Relaxed surfaces of Li2NiMn3O8 (P4332)

Miller indices refer to the conventional cell with roughly a = 8.1 Å. A slab's termination, or an adsorbate's site, needn't be the most stable one. Unless it was free, the lattice is the bulk crystal's, which may come from another functional.

A (100) slab (16 Li, 24 Mn, 8 Ni and 64 O atoms, net moment 60 μB), relaxed in r2SCAN:
112
Lattice="8.1404 0 0 0 8.1404 0 0 0 30.5024" pbc="T T F"
Li 5.61 2.597 7.722
O 2.937 2.853 8.034
O 5.328 5.114 8.03
O 6.993 6.902 7.964
O 1.216 1.205 8.08
O 7.335 3.196 8.086
Mn 5.134 7.031 8.113
Ni 3.041 1.022 8.227
O 0.945 4.95 8.248
Mn 7.146 5.117 8.246
O 4.981 0.885 8.284
Mn 1.12 2.991 8.254
O 3.216 7.243 8.292
Li 0.039 8.079 8.977
Li 4.014 4.104 9.095
O 1.015 3.185 10.046
Mn 1.072 5.115 10.128
O 7.309 5.053 10.052
O 3.186 0.842 10.21
Mn 5.084 0.965 10.21
Ni 7.143 3.024 10.167
O 2.971 5.193 10.243
O 1.188 6.979 10.181
Mn 3.08 7.119 10.175
O 4.968 7.227 10.219
O 6.971 0.997 10.342
O 5.106 2.859 10.267
Li 2.005 1.998 11.201
Li 6.108 6.104 11.236
O 1.16 5.092 12.01
O 5.164 1.108 12.114
O 3.016 6.927 12.086
Mn 7.091 1.013 12.222
O 6.925 2.909 12.181
Mn 5.057 3.035 12.178
O 4.944 4.896 12.204
Mn 3.046 5.07 12.179
Ni 1.006 7.123 12.202
O 0.811 1.012 12.344
O 3.134 3.138 12.271
O 7.125 7.266 12.406
Li 8.111 4.101 13.188
Li 4.043 8.11 13.241
O 3.06 4.946 14.04
O 4.892 3.059 14.076
O 7.194 0.947 14.151
Mn 0.982 1.053 14.235
O 2.851 1.16 14.235
Mn 3.026 3.052 14.197
Ni 5.089 5.089 14.235
O 0.869 7.329 14.237
O 1.098 2.98 14.306
Mn 7.119 7.161 14.271
O 7.118 5.293 14.377
O 5.225 7.118 14.439
Li 2.064 6.14 15.226
Li 6.076 2.07 15.276
O 1.023 1.223 16.126
O 2.916 3.048 16.064
Mn 1.022 3.091 16.231
O 7.042 7.05 16.196
Ni 3.052 1.019 16.268
O 7.271 3.259 16.265
Mn 7.158 5.123 16.268
O 5.29 5.23 16.268
Mn 5.115 7.123 16.306
O 0.946 5.017 16.352
O 3.248 7.129 16.426
O 5.08 0.876 16.462
Li 0.029 0.03 17.314
Li 4.098 4.04 17.261
O 1.016 3.196 18.096
O 7.33 5.082 18.159
O 5.006 7.208 18.231
O 3.196 0.826 18.298
Mn 5.095 1 18.323
Ni 7.134 3.053 18.3
Mn 1.05 5.083 18.28
O 1.215 6.98 18.322
Mn 3.084 7.105 18.324
O 5.124 2.857 18.417
O 2.976 5.179 18.388
O 6.981 1.022 18.493
Li 2.032 2.034 19.266
Li 6.135 6.068 19.301
O 1.169 5.067 20.161
O 3.035 6.93 20.236
O 5.17 1.123 20.259
O 6.952 2.909 20.322
Mn 5.06 3.049 20.328
O 3.173 3.156 20.283
O 4.954 4.912 20.292
Mn 3.056 5.035 20.292
Ni 0.997 7.094 20.335
Mn 7.069 1.044 20.375
O 0.831 0.983 20.451
O 7.125 7.255 20.456
Li 4.126 0.034 21.407
Li 8.101 4.009 21.525
O 4.924 3.173 22.211
O 3.16 4.955 22.218
Mn 7.021 7.061 22.249
O 7.195 0.88 22.254
Mn 0.994 1.046 22.257
Ni 5.099 5.092 22.275
Mn 3.006 2.96 22.39
O 6.925 5.275 22.422
O 0.806 7.267 22.417
O 2.813 1.044 22.472
O 1.148 2.832 22.538
O 5.204 6.924 22.468
Li 2.53 6.667 22.78

A (100) slab (16 Li, 24 Mn, 8 Ni and 64 O atoms, net moment 58 μB), relaxed in r2SCAN with the first 51 atoms held:
112
Lattice="8.1404 0 0 0 8.1404 0 0 0 29.773" pbc="T T F"
O 3.195 0.817 11.405
Mn 5.088 0.985 11.443
Ni 7.123 3.053 11.411
Mn 1.05 5.088 11.378
O 1.218 6.981 11.416
Mn 3.085 7.09 11.411
O 2.976 5.164 11.487
O 6.981 1.023 11.611
O 5.093 2.852 11.553
Li 2.006 2.006 12.399
Li 6.135 6.076 12.457
O 1.16 5.093 13.245
O 3.047 6.922 13.304
O 5.164 1.094 13.369
O 6.922 2.911 13.441
Mn 5.055 3.02 13.446
Mn 3.053 5.055 13.413
Ni 1.018 7.123 13.446
Mn 7.09 1.018 13.478
O 3.129 3.129 13.522
O 4.946 4.887 13.451
O 0.817 1.012 13.588
O 7.128 7.265 13.646
Li 8.111 4.099 14.434
Li 4.041 8.111 14.493
O 4.887 3.058 15.339
O 3.058 4.946 15.28
O 7.2 0.941 15.404
Mn 3.02 3.053 15.448
Mn 0.985 1.05 15.481
O 2.852 1.16 15.486
Ni 5.088 5.088 15.481
Mn 7.123 7.155 15.513
O 0.875 7.323 15.476
O 1.094 2.976 15.558
O 7.118 5.288 15.623
O 5.23 7.118 15.681
Li 6.076 2.064 16.528
Li 2.064 6.135 16.469
O 2.911 3.047 17.316
O 1.023 1.218 17.374
O 7.046 7.046 17.439
Ni 3.053 1.018 17.516
Mn 1.018 3.085 17.484
O 7.265 3.253 17.521
Mn 7.155 5.12 17.516
O 5.288 5.23 17.511
Mn 5.12 7.123 17.548
O 0.941 5.011 17.593
O 5.083 0.875 17.716
O 3.253 7.128 17.658
O 3.255 4.924 7.245
O 7.285 0.857 7.275
O 2.848 1.224 7.344
O 4.895 3.248 7.312
Ni 5.072 5.082 7.439
O 0.859 7.341 7.36
Mn 1.006 1.039 7.475
O 1.128 2.969 7.463
Mn 3.108 3.129 7.461
O 7.005 5.285 7.502
O 5.25 7.016 7.546
Mn 7.179 7.204 7.513
Li 6.113 2.065 8.205
Li 2.117 6.14 8.178
O 1.036 1.211 9.277
O 2.909 3.036 9.263
Mn 1.004 3.112 9.335
O 7.057 7.045 9.325
Ni 3.076 1.014 9.368
O 7.258 3.24 9.39
O 0.93 5.013 9.436
Mn 7.145 5.087 9.373
O 5.281 5.227 9.43
Mn 5.093 7.122 9.408
O 3.249 7.127 9.519
O 5.095 0.864 9.565
Li 4.107 4.04 10.397
Li 0.031 0.025 10.46
O 1.005 3.203 11.221
O 7.327 5.086 11.273
O 5.01 7.203 11.337
Li 0.045 0.011 18.542
Li 4.084 4.073 18.462
O 1.008 3.195 19.354
O 7.318 5.087 19.411
Ni 7.12 3.069 19.541
Mn 1.061 5.09 19.525
O 2.958 5.178 19.498
O 5.026 7.188 19.483
O 3.215 0.804 19.602
Mn 5.094 0.951 19.58
O 1.216 6.975 19.553
Mn 3.085 7.04 19.555
O 6.991 1.048 19.677
O 5.097 2.861 19.657
Li 2.055 2.057 20.426
Li 6.183 6.085 20.803
O 1.178 5.034 21.408
Mn 7.193 0.954 21.485
O 5.181 1.1 21.493
Mn 5.056 3.06 21.461
O 3.007 6.917 21.461
Ni 0.982 7.155 21.527
O 6.928 2.899 21.612
Mn 3.099 4.979 21.601
O 0.838 1.116 21.667
O 3.217 3.069 21.741
O 4.962 4.83 21.708
O 7.245 7.369 21.785
Li 3.4 0.578 21.886
Li 0.569 3.282 21.996

A (111) slab (24 Li, 36 Mn, 12 Ni and 96 O atoms, net moment 96 μB), relaxed in r2SCAN with the first 60 atoms held:
168
Lattice="11.5123 0 0 5.7562 9.97 0 0 0 28.3797" pbc="T T F"
Ni 0 0 11.84
Mn 5.802 0 11.84
Mn 2.855 4.945 11.84
Mn 8.611 5.025 11.84
Li 11.471 3.299 12.41
Li 14.432 8.284 12.41
Li 8.634 8.356 12.41
Li 5.756 3.323 12.478
O 9.928 4.35 12.984
O 14.294 6.423 12.984
O 10.315 9.167 12.984
O 5.894 1.462 13.052
O 4.075 4.135 13.052
O 13.06 4.217 13.059
O 7.299 4.374 13.052
O 8.634 6.521 13.059
O 11.512 6.647 13.148
O 12.843 9.202 13.059
O 8.675 1.526 13.216
O 11.471 1.518 13.21
O 2.74 1.694 13.216
O 5.853 6.75 13.216
O 7.091 9.247 13.21
O 15.975 9.175 13.21
Mn 1.416 0.844 14.227
Ni 4.317 0.831 14.19
Mn 7.218 0.791 14.19
Mn 10.073 0.804 14.227
Mn 2.832 3.323 14.19
Ni 8.634 3.323 14.19
Ni 4.317 5.816 14.19
Mn 10.073 5.842 14.152
Mn 12.928 5.803 14.152
Mn 7.218 5.855 14.19
Mn 5.779 8.322 14.227
Mn 11.535 8.295 14.152
O 0 0 15.232
O 14.252 4.953 15.164
O 8.675 5.121 15.164
O 11.471 5.129 15.17
O 10.219 7.441 15.17
O 12.847 7.37 15.17
O 11.609 9.866 15.164
O 8.634 0.125 15.321
O 7.299 2.273 15.328
O 1.548 2.43 15.321
O 4.075 2.512 15.328
O 5.894 5.185 15.328
O 7.087 7.415 15.321
O 2.781 0.224 15.395
O 9.928 2.297 15.395
O 4.559 7.449 15.395
Li 5.756 3.323 15.902
Li 11.471 3.347 15.969
Li 8.676 8.332 15.969
Li 14.39 8.261 15.969
Mn 8.611 1.622 16.54
Mn 2.855 1.701 16.54
Mn 5.802 6.647 16.54
Ni 11.512 6.647 16.54
Mn 14.387 8.27 7.161
Ni 5.741 3.339 7.349
Li 2.831 1.609 8.078
Li 8.708 1.735 8.102
Li 5.791 6.702 8.117
Li 11.432 6.651 8.088
O 15.776 7.626 8.302
O 12.946 7.676 8.325
O 14.382 9.89 8.344
O 4.451 2.531 8.441
O 7.101 2.603 8.427
O 5.757 4.862 8.449
O 11.531 0.046 8.475
O 5.857 0.136 8.49
O 10.191 2.634 8.543
O 12.859 2.56 8.526
O 2.895 4.848 8.524
O 7.322 7.529 8.509
O 11.495 4.887 8.595
O 8.651 4.976 8.567
O 9.96 7.551 8.592
O 8.66 9.845 8.581
Mn 11.514 1.689 9.44
Mn 12.911 4.127 9.447
Mn 12.974 9.182 9.428
Mn 5.786 1.644 9.505
Mn 4.265 4.153 9.541
Mn 7.226 4.193 9.525
Ni 10.098 4.165 9.527
Mn 8.631 6.741 9.456
Ni 14.377 6.656 9.46
Mn 7.225 9.146 9.457
Ni 10.071 9.146 9.505
Mn 15.863 9.178 9.458
O 14.387 8.439 10.427
O 1.281 0.757 10.539
O 10.187 0.76 10.495
O 5.786 3.324 10.484
O 11.479 3.329 10.488
O 8.497 8.253 10.549
O 5.69 8.455 10.49
O 4.546 0.774 10.645
O 7.076 0.785 10.596
O 2.901 3.454 10.616
O 8.612 3.53 10.638
O 7.305 5.7 10.615
O 9.881 5.729 10.643
O 11.576 8.539 10.579
O 4.194 5.611 10.679
O 13.1 5.632 10.658
Li 11.536 6.629 11.178
Li 2.83 1.601 11.254
Li 8.702 1.633 11.279
Li 5.736 6.694 11.267
Li 8.652 4.972 17.097
Li 14.358 5.009 17.114
Li 11.485 9.946 17.13
Li 11.52 0.035 17.17
O 7.354 0.871 17.746
O 4.169 1.014 17.667
O 8.542 3.111 17.658
O 4.505 5.922 17.709
O 9.903 0.917 17.768
O 1.563 1.015 17.759
O 2.841 3.18 17.769
O 5.759 3.333 17.837
O 7.068 5.907 17.764
O 5.806 8.11 17.783
O 10.198 5.834 17.916
O 12.799 5.846 17.868
O 11.485 8.126 17.888
O 8.662 8.164 17.944
O 14.408 8.266 17.889
O 11.504 3.313 17.966
Ni 4.314 7.467 18.847
Mn 1.493 2.465 18.923
Mn 4.342 2.505 18.884
Mn 7.161 2.482 18.854
Ni 10.066 2.463 18.884
Mn 5.754 4.931 18.892
Mn 11.528 4.978 18.909
Mn 7.21 7.44 18.915
Mn 10.114 7.439 18.93
Mn 14.402 9.915 18.921
Ni 8.671 9.956 18.91
Mn 12.999 7.464 18.951
O 8.635 1.642 19.81
O 5.753 1.756 19.775
O 4.438 4.105 19.803
O 7.088 4.067 19.785
O 5.717 6.618 19.814
O 14.447 6.764 19.814
O 15.731 9.033 19.796
O 13.085 9.068 19.849
O 2.932 1.776 19.866
O 11.56 6.606 19.913
O 11.685 1.701 20.045
O 10.196 4.043 20.003
O 12.858 4.087 20.013
O 8.611 6.729 20.017
O 7.236 8.943 20.029
O 10.067 8.957 20.072
Li 8.614 4.913 20.184
Li 5.816 0.004 20.283
Li 2.946 5.005 20.283
Li 5.726 9.882 20.268
Mn 11.512 3.228 21.198
Mn 8.647 8.348 21.208

A (210) slab (24 Li, 36 Mn, 12 Ni and 96 O atoms, net moment 84 μB), relaxed in r2SCAN:
168
Lattice="8.1404 0 0 0 18.2026 0 0 0 26.3431" pbc="T T F"
O 4.88 18.081 7.111
O 7.256 4.878 7.562
Li 4.387 1.558 7.884
O 0.907 2.974 8.171
O 5.102 12.032 8.2
O 6.819 16.667 8.203
Mn 5.222 16.933 8.214
Mn 7.203 3.231 8.335
O 7.111 7.616 8.326
Ni 0.846 7.731 8.284
O 5.365 3.126 8.375
Ni 3.241 12.158 8.447
O 2.971 16.823 8.365
Li 5.962 13.66 8.742
Li 1.918 4.433 8.762
O 3.285 10.349 8.843
O 4.767 15.176 8.845
Mn 7.077 5.884 9.038
O 1.141 14.864 8.96
O 7.344 1.487 9.056
O 6.977 10.275 9.146
Mn 5.089 10.51 9.105
Mn 2.911 15.18 9.133
O 2.949 1.332 9.19
Mn 0.973 1.477 9.195
O 5.258 5.717 9.21
O 0.955 6.049 9.185
Li 0.033 16.375 9.477
Li 4.25 7.146 9.79
O 2.92 13.364 9.788
O 4.928 17.674 9.85
O 7.073 4.127 9.912
Mn 2.996 17.786 9.937
O 3.26 3.96 10.042
Mn 5.116 4.05 9.954
O 0.843 8.547 10
Mn 7.062 8.647 9.973
O 5.171 8.747 10.003
Mn 1.017 13.29 9.95
O 1.127 17.947 9.957
O 7.254 13.315 10.134
Li 2.051 10.074 10.338
Li 6.166 0.844 10.437
O 3.055 16.037 10.726
O 1.21 2.238 10.823
O 7.229 6.864 10.758
O 5.108 11.171 10.8
Mn 3.115 2.249 10.894
Mn 0.984 6.841 10.91
Ni 7.149 11.393 10.859
O 1.019 11.64 10.92
Ni 5.082 15.935 10.885
O 5.008 2.358 10.962
O 2.856 6.883 11.007
O 7.12 15.907 11.146
Li 4.08 12.789 11.329
Li 0.012 3.645 11.459
O 3.034 0.516 11.6
O 6.925 9.497 11.652
Ni 1.013 0.456 11.846
O 5.091 4.754 11.777
Ni 3.063 5.004 11.793
Mn 5.055 9.533 11.772
Mn 7.153 14.127 11.826
O 1.026 5.229 11.888
O 3.131 9.519 11.886
O 0.91 14.045 11.893
O 5.268 14.203 11.894
O 7.128 0.348 12.052
Li 6.111 6.351 12.266
Li 2.03 15.503 12.342
O 3.196 3.111 12.544
O 1.089 7.634 12.649
O 4.885 7.85 12.622
O 7.303 12.407 12.622
Mn 5.092 3.149 12.708
Mn 3.014 7.775 12.682
Mn 1.031 12.332 12.692
O 6.976 3.008 12.832
O 2.956 12.256 12.815
O 5.229 16.664 12.799
Mn 7.106 16.813 12.77
O 0.876 16.943 12.917
Li 8.114 9.147 13.168
Li 4.044 18.157 13.175
O 4.946 10.361 13.427
O 2.906 6.093 13.512
O 1.158 10.64 13.544
O 7.027 15.048 13.528
Mn 1.022 5.952 13.635
Mn 3.036 10.491 13.573
O 0.815 1.251 13.721
Mn 7.084 1.327 13.661
O 5.159 1.468 13.694
O 3.233 14.897 13.721
Mn 5.102 14.972 13.651
O 7.267 5.991 13.799
Li 6.101 11.801 14.001
Li 2.041 2.75 14.077
O 3.057 8.753 14.292
O 1.198 13.101 14.449
O 5.096 3.873 14.455
Ni 7.134 4.098 14.55
Ni 5.083 8.645 14.497
Mn 3.082 13.176 14.517
O 4.98 13.259 14.45
O 7.201 17.785 14.458
O 1.02 4.348 14.566
Mn 0.985 17.771 14.571
O 7.104 8.585 14.743
O 2.854 17.807 14.691
Li 4.082 5.457 14.884
Li 0.009 14.515 15.014
O 3.05 11.397 15.197
O 6.926 2.218 15.336
Mn 5.054 2.26 15.433
O 0.937 6.743 15.381
Mn 7.185 6.852 15.449
O 5.089 15.664 15.423
O 5.28 6.863 15.52
Ni 1.012 11.369 15.458
Ni 3.079 15.911 15.484
O 1.038 16.133 15.543
O 3.159 2.237 15.585
O 7.125 11.267 15.617
Li 2.096 8.258 15.906
Li 6.121 17.23 16.006
O 3.183 13.988 16.209
O 1.101 0.355 16.34
O 4.913 0.554 16.344
O 7.331 5.142 16.301
Mn 2.992 0.454 16.37
O 3.002 4.974 16.431
Mn 1.045 5.052 16.389
O 5.197 9.357 16.386
Mn 7.066 9.518 16.406
Mn 5.088 14.014 16.393
O 0.857 9.63 16.494
Li 0.18 1.956 16.553
O 6.99 13.94 16.555
Li 4.103 10.929 16.866
O 1.188 3.384 17.133
Mn 5.043 7.624 17.148
O 5.025 3.052 17.158
O 7.019 7.769 17.153
Mn 6.981 12.123 17.21
Mn 1.019 16.794 17.238
O 2.907 17.028 17.197
Mn 3.007 3.217 17.305
O 3.274 7.615 17.287
O 5.211 12.44 17.383
O 0.697 12.128 17.498
O 7.356 16.955 17.501
Li 5.989 4.668 17.582
Li 1.892 13.644 17.601
Ni 7.312 15.146 17.896
O 3.041 1.486 18.017
Mn 3.133 5.871 18.008
O 1.294 5.975 17.969
O 7.042 10.481 17.978
Ni 4.916 1.371 18.059
Mn 1.152 10.371 18.129
O 2.749 10.637 18.14
O 1.032 15.272 18.143
O 4.977 6.127 18.172
Li 0.317 7.543 18.459
O 3.186 4.224 18.781
O 0.809 9.223 19.233
